Relaxed surfaces of Y4N3O (Pm-3m)

Miller indices refer to the conventional cell with roughly a = 4.9 Å. A slab's termination, or an adsorbate's site, needn't be the most stable one. Unless it was free, the lattice is the bulk crystal's, which may come from another functional.

A (100) slab with NY10O3 beyond the crystal's formula (4 N, 4 O and 14 Y atoms), relaxed in r2SCAN:
22
Lattice="4.8643 0 0 0 4.8643 0 0 0 29.8929" pbc="T T F"
O 2.432 2.432 7.326
Y 2.432 0 7.368
Y 0 2.432 7.368
Y 2.432 2.432 9.754
Y 0 0 10.015
N 0 0 12.484
Y 2.432 0 12.557
Y 0 2.432 12.557
O 2.432 2.432 12.566
Y 0 0 14.946
N 2.432 0 14.946
N 0 2.432 14.946
Y 2.432 2.432 14.946
Y 2.432 0 17.336
Y 0 2.432 17.336
O 2.432 2.432 17.326
N 0 0 17.409
Y 0 0 19.878
Y 2.432 2.432 20.139
Y 2.432 0 22.524
Y 0 2.432 22.524
O 2.432 2.432 22.567

A (100) slab with NY8O3 beyond the crystal's formula (10 N, 6 O and 20 Y atoms), relaxed in r2SCAN:
36
Lattice="6.8792 0 0 0 6.8792 0 0 0 25.0286" pbc="T T F"
Y 1.612 5.267 7.43
N 6.876 0.003 7.611
Y 1.66 1.7 7.736
Y 5.213 1.666 7.662
O 0.018 3.479 7.667
Y 5.179 5.219 7.736
O 3.4 6.861 7.667
N 1.72 1.729 10.01
N 5.158 1.721 10.039
N 5.151 5.159 10.01
Y 3.466 0.032 10.053
Y 6.845 0.034 10.102
Y 3.463 3.416 10.135
Y 6.847 3.413 10.053
Y 5.172 1.707 12.418
N 0 0 12.514
O 3.44 0 12.514
Y 1.712 1.712 12.514
O 0 3.44 12.514
N 3.44 3.44 12.514
Y 5.167 5.167 12.514
Y 1.707 5.172 12.61
Y 3.416 3.463 14.893
Y 0.034 6.845 14.926
N 1.729 1.72 15.018
Y 0.032 3.466 14.976
N 1.721 5.158 14.99
N 5.159 5.151 15.018
Y 3.413 6.847 14.976
Y 1.7 1.66 17.293
Y 5.219 5.179 17.293
O 3.479 0.018 17.362
O 6.861 3.4 17.362
Y 1.666 5.213 17.366
N 0.003 6.876 17.418
Y 5.267 1.612 17.599

A (100) slab with N2Y12O4 beyond the crystal's formula (8 N, 6 O and 20 Y atoms), relaxed in r2SCAN:
34
Lattice="6.8792 0 0 0 6.8792 0 0 0 25.0286" pbc="T T F"
Y 1.72 5.159 7.37
Y 5.159 1.72 7.621
O 0.05 3.489 7.635
O 3.39 6.829 7.635
Y 1.72 1.72 7.738
Y 5.159 5.159 7.738
Y 3.462 0.022 10.027
N 1.72 1.72 10.023
Y 6.857 3.418 10.027
N 5.159 5.159 10.023
Y 6.846 0.033 10.131
N 5.159 1.72 10.064
Y 3.472 3.407 10.131
Y 5.159 1.72 12.418
N 0 0 12.514
O 3.44 0 12.514
Y 1.72 1.72 12.514
O 0 3.44 12.514
N 3.44 3.44 12.514
Y 5.159 5.159 12.514
Y 1.72 5.159 12.611
Y 3.407 3.472 14.897
Y 0.033 6.846 14.897
N 1.72 1.72 15.006
Y 0.022 3.462 15.002
N 1.72 5.159 14.965
N 5.159 5.159 15.006
Y 3.418 6.857 15.002
Y 1.72 1.72 17.29
Y 5.159 5.159 17.29
O 3.489 0.05 17.394
O 6.829 3.39 17.394
Y 1.72 5.159 17.408
Y 5.159 1.72 17.658

A (100) slab with Y4O2 beyond the crystal's formula (12 N, 6 O and 20 Y atoms), relaxed in r2SCAN:
38
Lattice="6.8792 0 0 0 6.8792 0 0 0 25.0286" pbc="T T F"
N 0 0 7.682
O 3.44 0 7.748
Y 1.66 1.66 7.74
Y 5.219 1.66 7.74
O 0 3.44 7.748
Y 1.66 5.219 7.74
Y 5.219 5.219 7.74
N 1.723 1.723 10.024
N 5.156 1.723 10.024
N 1.723 5.156 10.024
N 5.156 5.156 10.024
Y 0 0 10.139
Y 3.44 0 10.105
Y 0 3.44 10.105
Y 3.44 3.44 10.166
N 0 0 12.514
O 3.44 0 12.514
Y 1.709 1.709 12.514
Y 5.17 1.709 12.514
O 0 3.44 12.514
N 3.44 3.44 12.514
Y 1.709 5.17 12.514
Y 5.17 5.17 12.514
Y 0 0 14.89
Y 3.44 0 14.924
Y 0 3.44 14.924
Y 3.44 3.44 14.862
N 1.723 1.723 15.005
N 5.156 1.723 15.005
N 1.723 5.156 15.005
N 5.156 5.156 15.005
N 0 0 17.347
O 3.44 0 17.281
Y 1.66 1.66 17.289
Y 5.219 1.66 17.289
O 0 3.44 17.281
Y 1.66 5.219 17.289
Y 5.219 5.219 17.289

A (100) slab with NY2O beyond the crystal's formula (7 N, 3 O and 10 Y atoms), relaxed in r2SCAN:
20
Lattice="4.8643 0 0 0 4.8643 0 0 0 25.0286" pbc="T T F"
N 0 0 7.669
O 2.432 2.432 7.746
Y 2.432 0 7.753
Y 0 2.432 7.753
N 2.432 0 10.025
N 0 2.432 10.025
Y 0 0 10.115
Y 2.432 2.432 10.129
N 0 0 12.514
Y 2.432 0 12.514
Y 0 2.432 12.514
O 2.432 2.432 12.514
Y 0 0 14.913
Y 2.432 2.432 14.9
N 2.432 0 15.004
N 0 2.432 15.004
Y 2.432 0 17.275
Y 0 2.432 17.275
O 2.432 2.432 17.283
N 0 0 17.359

A (100) slab with N2Y6O2 beyond the crystal's formula (5 N, 3 O and 10 Y atoms), relaxed in r2SCAN:
18
Lattice="4.8643 0 0 0 4.8643 0 0 0 25.0286" pbc="T T F"
Y 2.432 0 7.728
Y 0 2.432 7.728
O 2.432 2.432 7.731
N 2.432 0 10.025
N 0 2.432 10.025
Y 2.432 2.432 10.101
Y 0 0 10.18
N 0 0 12.514
Y 2.432 0 12.514
Y 0 2.432 12.514
O 2.432 2.432 12.514
Y 0 0 14.849
Y 2.432 2.432 14.927
N 2.432 0 15.004
N 0 2.432 15.004
Y 2.432 0 17.301
Y 0 2.432 17.301
O 2.432 2.432 17.298
